Relaxed structures from a DFT study of Sn on Ga's site at the inversion domain boundary of the type IDB* on (10-10) in GaN (P63mc)

They can include metastable forms and reference structures, such as a clean host or a free molecule. Learned potentials proposed many of the starting structures, and made any amorphous part.

A guest at one site (Ga143N144Sn, charge +1), relaxed in r2SCAN:
288
Lattice="9.551 0 0 0 10.3685 0 0 0 33.1744" pbc="T T T"
N 0 3.203 0.865
N 3.184 3.203 0.865
N 6.367 3.204 0.856
Ga -0.001 5.156 0.856
Ga 3.184 5.157 0.856
Ga 6.367 5.157 0.852
N 0 8.386 0.869
N 3.184 8.387 0.869
N 6.367 8.387 0.867
Ga 0 10.339 0.859
Ga 3.184 10.339 0.859
Ga 6.367 10.338 0.857
N 1.592 0.611 1.79
N 4.775 0.61 1.787
N 7.959 0.61 1.788
Ga 1.592 2.562 1.765
Ga 4.781 2.561 1.758
Ga 7.954 2.561 1.758
N 1.592 5.793 1.784
N 4.777 5.796 1.781
N 7.958 5.795 1.781
Ga 1.592 7.746 1.773
Ga 4.776 7.748 1.773
Ga 7.958 7.748 1.773
N 1.592 3.2 3.627
N 4.786 3.205 3.606
N 7.948 3.205 3.606
Ga 1.592 5.159 3.612
Ga 4.782 5.16 3.607
Ga 7.953 5.16 3.607
N 1.592 8.388 3.624
N 4.778 8.387 3.625
N 7.957 8.387 3.625
Ga 1.592 10.337 3.616
Ga 4.781 10.337 3.615
Ga 7.954 10.337 3.615
N 6.367 0.608 4.548
Ga 3.205 2.548 4.477
Ga 9.53 2.548 4.477
Ga 6.367 2.556 4.519
N 3.186 5.799 4.53
N 6.367 5.791 4.544
N 9.549 5.799 4.53
Ga 3.185 7.747 4.521
Ga 6.367 7.742 4.532
Ga 9.55 7.747 4.521
N 0.001 0.604 4.553
N 3.183 0.604 4.553
N 3.272 3.245 6.325
N 9.462 3.245 6.325
N 6.367 3.212 6.368
Ga 3.215 5.208 6.367
Ga 6.367 5.16 6.385
Ga 9.52 5.208 6.367
N 0.002 8.372 6.383
N 3.182 8.372 6.383
N 6.367 8.394 6.381
Ga 3.204 10.308 6.383
Ga 6.367 10.333 6.387
Ga 9.531 10.308 6.384
N 1.592 0.545 7.305
N 4.774 0.593 7.283
N 7.961 0.593 7.283
Sn 1.592 2.634 7.283
Ga 4.818 2.567 7.278
Ga 7.917 2.567 7.278
N 1.592 5.727 7.282
N 4.786 5.786 7.283
N 7.949 5.786 7.283
Ga 1.592 7.745 7.277
Ga 4.785 7.765 7.28
Ga 7.95 7.765 7.28
Ga 4.777 0.646 9.238
Ga 7.958 0.646 9.238
N 4.773 2.632 9.219
N 7.962 2.632 9.219
Ga 1.592 5.839 9.246
Ga 4.78 5.842 9.235
Ga 7.955 5.842 9.235
N 1.592 7.815 9.218
N 4.778 7.82 9.222
N 7.957 7.82 9.222
Ga 1.592 0.594 9.285
N 1.592 2.606 9.323
N 3.195 0.01 10.132
N 6.368 0.023 10.12
N 9.54 0.01 10.132
Ga 6.367 3.262 10.118
N 3.187 5.206 10.12
N 6.367 5.204 10.117
N 9.548 5.206 10.12
Ga 3.19 8.431 10.119
Ga 6.367 8.446 10.117
Ga 9.545 8.431 10.119
Ga 3.218 3.27 10.16
Ga 9.517 3.27 10.16
Ga 3.189 0.666 11.985
Ga 6.368 0.671 11.973
Ga 9.546 0.666 11.985
N 3.19 2.617 11.974
N 6.367 2.621 11.954
N 9.545 2.617 11.974
Ga 3.185 5.857 11.978
Ga 6.367 5.856 11.971
Ga 9.55 5.857 11.978
N 0 7.804 11.956
N 3.184 7.804 11.956
N 6.367 7.805 11.953
N 1.592 0.026 12.876
N 4.779 0.025 12.878
N 7.956 0.025 12.878
Ga 1.592 3.258 12.892
Ga 4.783 3.258 12.895
Ga 7.952 3.258 12.895
N 1.592 5.21 12.873
N 4.777 5.211 12.874
N 7.958 5.211 12.874
Ga 1.592 8.44 12.883
Ga 4.778 8.44 12.883
Ga 7.957 8.44 12.883
Ga 1.592 0.666 14.727
Ga 4.777 0.665 14.727
Ga 7.958 0.665 14.727
N 1.592 2.618 14.717
N 4.778 2.618 14.719
N 7.957 2.618 14.719
Ga 1.592 5.851 14.724
Ga 4.776 5.852 14.724
Ga 7.959 5.852 14.724
N 1.592 7.803 14.712
N 4.776 7.803 14.712
N 7.959 7.803 14.712
N 0 0.026 15.631
N 3.184 0.026 15.631
N 6.368 0.026 15.634
Ga 0 3.258 15.642
Ga 3.184 3.258 15.642
Ga 6.368 3.259 15.646
N 0 5.211 15.63
N 3.184 5.211 15.63
N 6.368 5.211 15.631
Ga 0 8.442 15.638
Ga 3.184 8.442 15.638
Ga 6.368 8.442 15.639
Ga 0 0.667 17.477
Ga 3.184 0.667 17.477
Ga 6.368 0.666 17.478
N 0 2.619 17.47
N 3.184 2.619 17.47
N 6.368 2.619 17.473
Ga 0 5.851 17.476
Ga 3.184 5.851 17.476
Ga 6.368 5.852 17.477
N 0 7.804 17.468
N 3.184 7.804 17.468
N 6.368 7.804 17.469
N 1.592 0.028 18.386
N 4.775 0.028 18.386
N 7.96 0.028 18.387
Ga 1.592 3.26 18.391
Ga 4.775 3.26 18.392
Ga 7.96 3.26 18.393
N 1.592 5.213 18.385
N 4.775 5.213 18.385
N 7.96 5.213 18.386
Ga 1.592 8.444 18.39
Ga 4.776 8.444 18.39
Ga 7.96 8.444 18.39
Ga 1.592 0.668 20.23
Ga 4.775 0.668 20.23
Ga 7.96 0.668 20.23
N 1.592 2.622 20.224
N 4.775 2.622 20.225
N 7.96 2.622 20.225
Ga 1.592 5.852 20.229
Ga 4.776 5.852 20.229
Ga 7.959 5.852 20.229
N 1.592 7.806 20.223
N 4.776 7.806 20.223
N 7.959 7.806 20.223
N 0 0.032 21.141
N 3.184 0.032 21.141
N 6.367 0.032 21.141
Ga 0 3.267 21.137
Ga 3.184 3.267 21.137
Ga 6.367 3.267 21.137
N 0 5.216 21.14
N 3.184 5.216 21.14
N 6.367 5.216 21.14
Ga 0 8.451 21.136
Ga 3.184 8.451 21.136
Ga 6.367 8.451 21.136
Ga 0 0.673 22.988
Ga 3.184 0.673 22.988
Ga 6.367 0.673 22.988
N 0 2.617 22.974
N 3.184 2.617 22.974
N 6.367 2.617 22.975
Ga 0 5.857 22.988
Ga 3.184 5.857 22.988
Ga 6.367 5.857 22.988
N 0 7.801 22.974
N 3.184 7.801 22.974
N 6.367 7.801 22.974
N 1.592 0.045 23.867
N 4.776 0.045 23.867
N 7.959 0.045 23.867
Ga 1.592 3.249 23.859
Ga 4.776 3.249 23.859
Ga 7.959 3.249 23.859
N 1.592 5.23 23.866
N 4.776 5.23 23.866
N 7.959 5.23 23.866
Ga 1.592 8.433 23.859
Ga 4.776 8.433 23.859
Ga 7.959 8.433 23.859
N 1.592 3.187 25.805
N 4.776 3.187 25.805
N 7.959 3.187 25.805
Ga 1.592 5.167 25.81
Ga 4.776 5.167 25.81
Ga 7.959 5.168 25.81
N 1.592 8.371 25.806
N 4.776 8.371 25.806
N 7.959 8.371 25.806
Ga 1.592 10.351 25.811
Ga 4.776 10.351 25.811
Ga 7.959 10.352 25.811
N 0 0.615 26.698
N 3.184 0.615 26.698
N 6.367 0.615 26.698
Ga 0 2.559 26.681
Ga 3.184 2.559 26.681
Ga 6.367 2.559 26.681
N 0 5.799 26.697
N 3.184 5.799 26.697
N 6.367 5.799 26.697
Ga 0 7.743 26.682
Ga 3.184 7.743 26.682
Ga 6.367 7.743 26.682
N 0 3.199 28.53
N 3.183 3.199 28.53
N 6.367 3.199 28.531
Ga 0 5.149 28.533
Ga 3.183 5.149 28.533
Ga 6.367 5.149 28.533
N 0 8.383 28.532
N 3.184 8.383 28.532
N 6.367 8.383 28.532
Ga 0 10.333 28.534
Ga 3.184 10.333 28.534
Ga 6.367 10.333 28.534
N 1.592 0.609 29.449
N 4.775 0.609 29.449
N 7.959 0.609 29.449
Ga 1.592 2.563 29.439
Ga 4.775 2.563 29.438
Ga 7.96 2.563 29.438
N 1.592 5.793 29.448
N 4.775 5.793 29.447
N 7.96 5.793 29.447
Ga 1.592 7.747 29.441
Ga 4.775 7.747 29.44
Ga 7.959 7.747 29.44
N 1.592 3.202 31.285
N 4.774 3.202 31.284
N 7.96 3.202 31.284
Ga 1.592 5.154 31.279
Ga 4.775 5.155 31.278
Ga 7.96 5.155 31.278
N 1.592 8.386 31.287
N 4.775 8.386 31.287
N 7.96 8.386 31.287
Ga 1.592 10.338 31.28
Ga 4.775 10.338 31.28
Ga 7.96 10.338 31.28
N 0 0.61 32.206
N 3.183 0.61 32.206
N 6.367 0.61 32.204
Ga 0 2.563 32.191
Ga 3.183 2.563 32.191
Ga 6.367 2.562 32.186
N 0 5.795 32.203
N 3.184 5.795 32.203
N 6.367 5.795 32.2
Ga 0 7.747 32.195
Ga 3.184 7.747 32.195
Ga 6.367 7.748 32.193

A guest at one site (Ga143N144Sn, charge +1), relaxed in r2SCAN:
288
Lattice="9.551 0 0 0 10.3685 0 0 0 33.1744" pbc="T T T"
Ga 0 10.328 0.847
Ga 3.19 10.329 0.845
Ga 6.361 10.329 0.845
N 0 3.192 0.868
N 3.186 3.193 0.866
N 6.365 3.193 0.866
Ga 0 5.145 0.858
Ga 3.186 5.146 0.857
Ga 6.365 5.146 0.857
N 0 8.376 0.868
N 3.185 8.377 0.867
N 6.366 8.377 0.867
N 1.596 0.601 1.769
N 4.775 0.6 1.785
N 7.955 0.601 1.769
Ga 1.595 2.555 1.768
Ga 4.775 2.554 1.776
Ga 7.956 2.555 1.768
N 1.593 5.783 1.787
N 4.775 5.783 1.789
N 7.958 5.783 1.787
Ga 1.594 7.733 1.766
Ga 4.775 7.734 1.775
Ga 7.957 7.733 1.766
N 1.601 3.19 3.62
N 4.775 3.187 3.628
N 7.95 3.19 3.62
Ga 1.602 5.143 3.614
Ga 4.775 5.143 3.62
Ga 7.949 5.143 3.614
N 1.591 8.371 3.625
N 4.775 8.376 3.625
N 7.96 8.371 3.625
Ga 1.622 10.321 3.577
Ga 4.775 10.328 3.612
Ga 7.928 10.321 3.577
N 0 0.624 4.459
N 3.181 0.593 4.549
N 6.37 0.593 4.549
Ga 3.186 2.548 4.536
Ga 6.364 2.548 4.536
Ga 0 2.594 4.51
N 0 5.755 4.545
N 3.185 5.78 4.548
N 6.366 5.78 4.548
Ga 0 7.69 4.494
Ga 3.188 7.726 4.529
Ga 6.363 7.726 4.529
N 0 3.17 6.387
N 3.192 3.202 6.38
N 6.359 3.201 6.38
Ga 0 5.135 6.397
Ga 3.195 5.144 6.391
Ga 6.356 5.144 6.391
N 0 8.288 6.38
N 3.182 8.38 6.378
N 6.369 8.38 6.378
Sn 0 10.336 6.399
Ga 3.225 10.32 6.388
Ga 6.326 10.32 6.388
N 1.673 0.623 7.327
N 4.775 0.594 7.293
N 7.878 0.623 7.327
Ga 1.615 2.628 7.303
Ga 4.775 2.577 7.283
Ga 7.936 2.628 7.303
N 1.595 5.74 7.29
N 7.956 5.74 7.29
N 4.775 5.776 7.284
Ga 1.625 7.704 7.286
Ga 7.926 7.704 7.286
Ga 4.775 7.751 7.278
Ga 4.776 0.662 9.248
N 4.776 2.64 9.224
N 1.594 2.656 9.236
N 7.958 2.656 9.236
Ga 4.776 5.847 9.239
N 1.594 7.82 9.217
N 4.776 7.829 9.217
N 7.957 7.82 9.217
Ga 1.609 0.687 9.291
Ga 7.942 0.687 9.291
Ga 1.593 5.833 9.25
Ga 7.958 5.833 9.25
N 0 0.032 10.113
N 3.191 0.029 10.134
N 6.36 0.029 10.134
Ga 0 3.279 10.131
Ga 3.194 3.276 10.127
Ga 6.357 3.276 10.127
N 0 5.216 10.127
N 3.188 5.216 10.125
N 6.363 5.216 10.125
Ga 0 8.448 10.108
Ga 3.185 8.45 10.114
Ga 6.366 8.45 10.114
N 0 7.819 11.948
Ga 0 0.679 11.981
Ga 3.189 0.681 11.986
Ga 6.362 0.681 11.986
N 0 2.628 11.958
N 3.185 2.631 11.958
N 6.366 2.631 11.958
Ga 0 5.869 11.978
Ga 3.185 5.867 11.976
Ga 6.366 5.867 11.976
N 3.184 7.816 11.952
N 6.367 7.816 11.952
N 1.592 0.037 12.874
N 4.776 0.035 12.883
N 7.959 0.037 12.874
Ga 1.593 3.268 12.884
Ga 4.776 3.269 12.887
Ga 7.958 3.268 12.884
N 1.592 5.222 12.874
N 4.776 5.222 12.876
N 7.959 5.222 12.874
Ga 4.776 8.45 12.881
Ga 1.592 8.451 12.879
Ga 7.959 8.451 12.879
Ga 1.592 0.676 14.724
Ga 4.776 0.676 14.729
Ga 7.96 0.676 14.724
N 1.592 2.628 14.712
N 4.776 2.628 14.715
N 7.959 2.628 14.712
Ga 1.592 5.86 14.722
Ga 4.776 5.86 14.724
Ga 7.959 5.86 14.722
N 1.592 7.813 14.709
N 4.776 7.812 14.711
N 7.96 7.813 14.709
N 0 0.035 15.629
N 3.183 0.035 15.631
N 6.369 0.035 15.631
Ga 0 3.267 15.637
Ga 3.183 3.267 15.638
Ga 6.368 3.267 15.638
N 0 5.22 15.629
N 3.183 5.22 15.63
N 6.368 5.22 15.63
Ga 0 8.451 15.635
Ga 3.183 8.451 15.636
Ga 6.368 8.451 15.636
Ga 0 0.674 17.474
Ga 3.183 0.674 17.475
Ga 6.368 0.674 17.475
N 0 2.627 17.467
N 3.184 2.627 17.468
N 6.368 2.627 17.468
Ga 0 5.858 17.474
Ga 3.184 5.858 17.474
Ga 6.368 5.858 17.474
N 0 7.811 17.465
N 3.184 7.811 17.466
N 6.368 7.811 17.466
N 1.592 0.035 18.385
N 4.776 0.035 18.384
N 7.96 0.035 18.385
Ga 1.592 3.267 18.388
Ga 4.776 3.267 18.388
Ga 7.96 3.267 18.389
N 1.592 5.219 18.384
N 4.776 5.219 18.384
N 7.96 5.219 18.384
Ga 1.592 8.451 18.387
Ga 4.776 8.451 18.387
Ga 7.96 8.451 18.387
Ga 1.592 0.673 20.227
Ga 4.776 0.673 20.227
Ga 7.959 0.673 20.227
N 1.592 2.627 20.222
N 4.776 2.627 20.222
N 7.959 2.627 20.222
Ga 1.592 5.857 20.227
Ga 4.776 5.857 20.227
Ga 7.959 5.857 20.227
N 1.592 7.811 20.221
N 4.776 7.811 20.221
N 7.959 7.811 20.221
N 0 0.036 21.139
N 3.184 0.036 21.139
N 6.368 0.036 21.139
Ga 0 3.271 21.134
Ga 3.184 3.271 21.134
Ga 6.368 3.271 21.134
N 0 5.22 21.139
N 3.184 5.22 21.139
N 6.368 5.22 21.139
Ga 0 8.455 21.133
Ga 3.184 8.455 21.133
Ga 6.368 8.455 21.133
Ga 0 0.675 22.986
Ga 3.184 0.675 22.986
Ga 6.367 0.675 22.986
N 0 2.619 22.972
N 3.184 2.619 22.972
N 6.368 2.619 22.972
Ga 0 5.86 22.986
Ga 3.184 5.86 22.986
Ga 6.367 5.86 22.986
N 0 7.804 22.972
N 3.184 7.804 22.972
N 6.367 7.804 22.972
N 1.592 0.047 23.865
N 4.776 0.047 23.865
N 7.959 0.047 23.865
Ga 1.592 3.251 23.857
Ga 4.776 3.251 23.857
Ga 7.959 3.251 23.857
N 1.592 5.232 23.866
N 4.776 5.232 23.866
N 7.959 5.232 23.866
Ga 1.592 8.435 23.856
Ga 4.776 8.435 23.856
Ga 7.959 8.435 23.856
N 1.592 3.186 25.804
N 4.776 3.186 25.804
N 7.959 3.186 25.804
Ga 1.592 5.167 25.809
Ga 4.776 5.167 25.809
Ga 7.959 5.167 25.809
N 1.592 8.37 25.804
N 4.776 8.37 25.804
N 7.959 8.37 25.804
Ga 1.592 10.351 25.808
Ga 4.776 10.351 25.808
Ga 7.959 10.351 25.808
N 0 0.613 26.697
N 3.184 0.613 26.696
N 6.368 0.613 26.696
Ga 0 2.557 26.679
Ga 3.184 2.557 26.679
Ga 6.368 2.557 26.679
N 0 5.797 26.698
N 3.184 5.797 26.698
N 6.368 5.797 26.698
Ga 0 7.741 26.679
Ga 3.184 7.741 26.678
Ga 6.368 7.741 26.679
N 0 3.196 28.531
N 3.183 3.196 28.53
N 6.368 3.196 28.53
Ga 0 5.145 28.532
Ga 3.184 5.145 28.532
Ga 6.368 5.145 28.532
N 0 8.38 28.531
N 3.184 8.38 28.53
N 6.368 8.38 28.53
Ga 0 10.329 28.531
Ga 3.183 10.329 28.53
Ga 6.368 10.329 28.53
N 1.592 0.604 29.446
N 4.776 0.605 29.444
N 7.959 0.604 29.446
Ga 1.592 2.558 29.438
Ga 4.776 2.558 29.437
Ga 7.959 2.558 29.438
N 1.592 5.788 29.449
N 4.776 5.789 29.448
N 7.959 5.788 29.449
Ga 1.592 7.742 29.438
Ga 4.776 7.742 29.437
Ga 7.959 7.742 29.438
N 1.592 3.195 31.286
N 4.776 3.196 31.284
N 7.959 3.195 31.286
Ga 1.592 5.147 31.279
Ga 4.776 5.148 31.278
Ga 7.959 5.147 31.279
N 1.592 8.379 31.286
N 4.776 8.379 31.285
N 7.959 8.379 31.286
Ga 1.592 10.331 31.275
Ga 4.776 10.331 31.271
Ga 7.959 10.331 31.275
N 0 0.603 32.199
N 3.186 0.603 32.198
N 6.365 0.603 32.198
Ga 0 2.556 32.192
Ga 3.185 2.556 32.191
Ga 6.366 2.556 32.191
N 0 5.786 32.205
N 3.184 5.786 32.204
N 6.367 5.786 32.204
Ga 0 7.738 32.191
Ga 3.184 7.738 32.192
Ga 6.367 7.738 32.192

A guest at one site (Ga143N144Sn, charge +1), relaxed in r2SCAN:
288
Lattice="9.551 0 0 0 10.3685 0 0 0 33.1744" pbc="T T T"
N 0 3.19 0.87
N 3.194 3.196 0.851
N 6.356 3.196 0.851
Ga -0.001 5.147 0.855
Ga 3.189 5.151 0.851
Ga 6.361 5.151 0.851
N 0 8.377 0.868
N 3.185 8.378 0.867
N 6.365 8.378 0.867
Ga 0 10.327 0.856
Ga 3.189 10.328 0.854
Ga 6.361 10.328 0.854
Ga 1.612 2.545 1.729
Ga 7.938 2.545 1.729
N 1.592 0.597 1.792
N 4.775 0.6 1.79
N 7.958 0.597 1.792
Ga 4.775 2.551 1.77
N 1.593 5.786 1.777
N 4.775 5.784 1.788
N 7.957 5.786 1.777
Ga 1.593 7.737 1.768
Ga 4.775 7.738 1.78
Ga 7.957 7.737 1.768
N 1.668 3.224 3.58
N 4.775 3.197 3.616
N 7.882 3.223 3.58
Ga 1.615 5.198 3.612
Ga 4.775 5.154 3.623
Ga 7.935 5.198 3.612
N 1.594 8.352 3.626
N 4.775 8.378 3.627
N 7.956 8.352 3.626
Ga 1.623 10.289 3.609
Ga 4.775 10.327 3.623
Ga 7.927 10.289 3.609
Ga 3.224 2.541 4.548
Ga 6.326 2.541 4.548
Sn 0 2.557 4.546
Ga 0 7.727 4.545
Ga 3.193 7.735 4.55
Ga 6.357 7.735 4.55
N 0 0.505 4.553
N 3.181 0.597 4.551
N 6.369 0.597 4.551
N 0 5.756 4.551
N 3.192 5.787 4.555
N 6.358 5.787 4.555
N 3.181 3.201 6.381
N 6.369 3.201 6.381
Ga 0 5.196 6.433
Ga 3.187 5.151 6.405
Ga 6.363 5.151 6.405
N 0 8.362 6.391
N 3.184 8.388 6.386
N 6.366 8.388 6.386
Ga 0 10.293 6.449
Ga 3.186 10.33 6.409
Ga 6.364 10.33 6.409
N 0 3.234 6.48
N 1.591 0.595 7.286
N 4.775 0.597 7.283
N 7.96 0.595 7.286
Ga 1.624 2.574 7.328
Ga 4.775 2.576 7.29
Ga 7.926 2.573 7.327
N 1.602 5.777 7.291
N 4.775 5.775 7.285
N 7.948 5.777 7.291
Ga 1.602 7.756 7.291
Ga 4.775 7.758 7.286
Ga 7.948 7.756 7.291
Ga 4.775 0.658 9.242
N 1.596 2.634 9.245
N 4.775 2.641 9.224
N 7.954 2.634 9.245
Ga 4.775 5.843 9.242
N 1.592 7.826 9.226
N 4.775 7.823 9.222
N 7.958 7.826 9.226
Ga 1.593 0.651 9.253
Ga 7.957 0.651 9.253
Ga 1.594 5.845 9.25
Ga 7.956 5.845 9.25
N 0 0.024 10.122
N 3.186 0.026 10.121
N 6.364 0.026 10.121
Ga 0 3.268 10.126
Ga 3.189 3.269 10.128
Ga 6.361 3.269 10.128
N 0 5.211 10.119
N 3.185 5.212 10.122
N 6.365 5.212 10.122
Ga 0 8.448 10.119
Ga 3.186 8.45 10.118
Ga 6.364 8.45 10.118
Ga 0 0.678 11.975
Ga 3.185 0.677 11.974
Ga 6.366 0.677 11.974
N 0 2.627 11.958
N 3.185 2.627 11.959
N 6.365 2.627 11.959
Ga 0 5.862 11.973
Ga 3.184 5.863 11.974
Ga 6.366 5.863 11.974
N 0 7.811 11.954
N 3.184 7.812 11.954
N 6.366 7.812 11.954
N 1.592 0.033 12.872
N 4.775 0.033 12.874
N 7.958 0.033 12.872
Ga 1.592 3.264 12.882
Ga 4.775 3.265 12.885
Ga 7.958 3.264 12.882
N 1.592 5.218 12.872
N 4.775 5.218 12.874
N 7.958 5.218 12.872
Ga 1.592 8.448 12.879
Ga 4.775 8.448 12.88
Ga 7.958 8.448 12.879
Ga 1.592 0.673 14.719
Ga 4.775 0.673 14.72
Ga 7.959 0.673 14.72
N 1.591 2.625 14.712
N 4.775 2.625 14.714
N 7.959 2.625 14.712
Ga 1.591 5.858 14.719
Ga 4.775 5.858 14.72
Ga 7.959 5.858 14.719
N 1.591 7.81 14.71
N 4.775 7.81 14.711
N 7.959 7.81 14.71
N 0 0.033 15.628
N 3.183 0.033 15.628
N 6.367 0.033 15.628
Ga 0 3.265 15.634
Ga 3.183 3.265 15.635
Ga 6.367 3.265 15.635
N 0 5.217 15.628
N 3.183 5.217 15.628
N 6.367 5.217 15.628
Ga 0 8.449 15.633
Ga 3.183 8.449 15.633
Ga 6.367 8.449 15.633
Ga -0.001 0.673 17.47
Ga 3.183 0.673 17.471
Ga 6.367 0.673 17.471
N -0.001 2.625 17.466
N 3.183 2.625 17.467
N 6.367 2.625 17.467
Ga -0.001 5.857 17.47
Ga 3.183 5.857 17.471
Ga 6.367 5.857 17.471
N -0.001 7.81 17.465
N 3.183 7.81 17.466
N 6.367 7.81 17.466
N 1.591 0.034 18.383
N 4.775 0.034 18.383
N 7.959 0.034 18.383
Ga 1.591 3.266 18.385
Ga 4.775 3.266 18.385
Ga 7.959 3.266 18.385
N 1.591 5.218 18.383
N 4.775 5.218 18.383
N 7.959 5.218 18.383
Ga 1.591 8.45 18.384
Ga 4.775 8.45 18.384
Ga 7.959 8.45 18.384
Ga 1.591 0.673 20.224
Ga 4.775 0.673 20.224
Ga 7.959 0.673 20.224
N 1.591 2.627 20.221
N 4.775 2.627 20.221
N 7.959 2.627 20.221
Ga 1.591 5.857 20.223
Ga 4.775 5.857 20.223
Ga 7.959 5.857 20.223
N 1.591 7.811 20.22
N 4.775 7.811 20.22
N 7.959 7.811 20.22
N -0.001 0.036 21.138
N 3.183 0.036 21.138
N 6.367 0.036 21.138
Ga -0.001 3.271 21.13
Ga 3.183 3.271 21.13
Ga 6.367 3.271 21.13
N -0.001 5.221 21.138
N 3.183 5.221 21.138
N 6.367 5.221 21.138
Ga -0.001 8.456 21.13
Ga 3.183 8.456 21.13
Ga 6.367 8.456 21.13
Ga -0.001 0.677 22.983
Ga 3.183 0.677 22.983
Ga 6.367 0.677 22.983
N -0.001 2.621 22.971
N 3.183 2.621 22.971
N 6.367 2.621 22.971
Ga -0.001 5.861 22.982
Ga 3.183 5.861 22.982
Ga 6.367 5.861 22.982
N -0.001 7.805 22.971
N 3.183 7.805 22.971
N 6.367 7.805 22.971
N 1.591 0.049 23.864
N 4.775 0.049 23.864
N 7.959 0.049 23.864
Ga 1.591 3.253 23.852
Ga 4.775 3.252 23.853
Ga 7.959 3.253 23.852
N 1.591 5.233 23.864
N 4.775 5.233 23.864
N 7.959 5.233 23.864
Ga 1.591 8.437 23.853
Ga 4.775 8.437 23.853
Ga 7.959 8.437 23.853
N 1.591 3.188 25.801
N 4.775 3.188 25.802
N 7.959 3.188 25.801
Ga 1.591 5.169 25.805
Ga 4.775 5.169 25.805
Ga 7.959 5.169 25.805
N 1.591 8.372 25.803
N 4.775 8.372 25.803
N 7.959 8.372 25.803
Ga 1.591 10.353 25.805
Ga 4.775 10.353 25.805
Ga 7.959 10.353 25.805
N -0.001 0.615 26.697
N 3.183 0.615 26.696
N 6.367 0.615 26.696
Ga -0.001 2.559 26.674
Ga 3.183 2.559 26.673
Ga 6.367 2.559 26.674
N -0.001 5.799 26.696
N 3.183 5.799 26.695
N 6.367 5.799 26.695
Ga -0.001 7.743 26.676
Ga 3.183 7.743 26.676
Ga 6.367 7.743 26.676
N -0.001 3.197 28.528
N 3.182 3.197 28.527
N 6.368 3.197 28.527
Ga -0.001 5.147 28.528
Ga 3.183 5.147 28.527
Ga 6.367 5.147 28.527
N -0.001 8.381 28.53
N 3.183 8.381 28.53
N 6.367 8.381 28.53
Ga -0.001 10.33 28.529
Ga 3.183 10.33 28.529
Ga 6.367 10.33 28.529
N 1.591 0.605 29.448
N 4.775 0.605 29.446
N 7.959 0.605 29.448
Ga 1.591 2.559 29.433
Ga 4.775 2.559 29.428
Ga 7.959 2.559 29.433
N 1.591 5.79 29.447
N 4.775 5.791 29.444
N 7.959 5.79 29.447
Ga 1.591 7.744 29.436
Ga 4.775 7.744 29.434
Ga 7.959 7.744 29.436
N 1.591 3.196 31.284
N 4.775 3.198 31.275
N 7.959 3.196 31.284
Ga 1.592 5.149 31.275
Ga 7.958 5.149 31.275
Ga 4.775 5.15 31.271
N 1.591 8.38 31.286
N 4.775 8.38 31.284
N 7.959 8.38 31.286
Ga 1.591 10.331 31.276
Ga 4.775 10.331 31.274
Ga 7.959 10.331 31.276
N 0 0.603 32.206
N 3.184 0.603 32.203
N 6.367 0.603 32.203
Ga 0 2.555 32.183
Ga 3.188 2.555 32.178
Ga 6.362 2.555 32.178
N -0.001 5.786 32.204
N 3.184 5.788 32.2
N 6.366 5.788 32.2
Ga -0.001 7.74 32.191
Ga 3.184 7.741 32.191
Ga 6.366 7.741 32.191
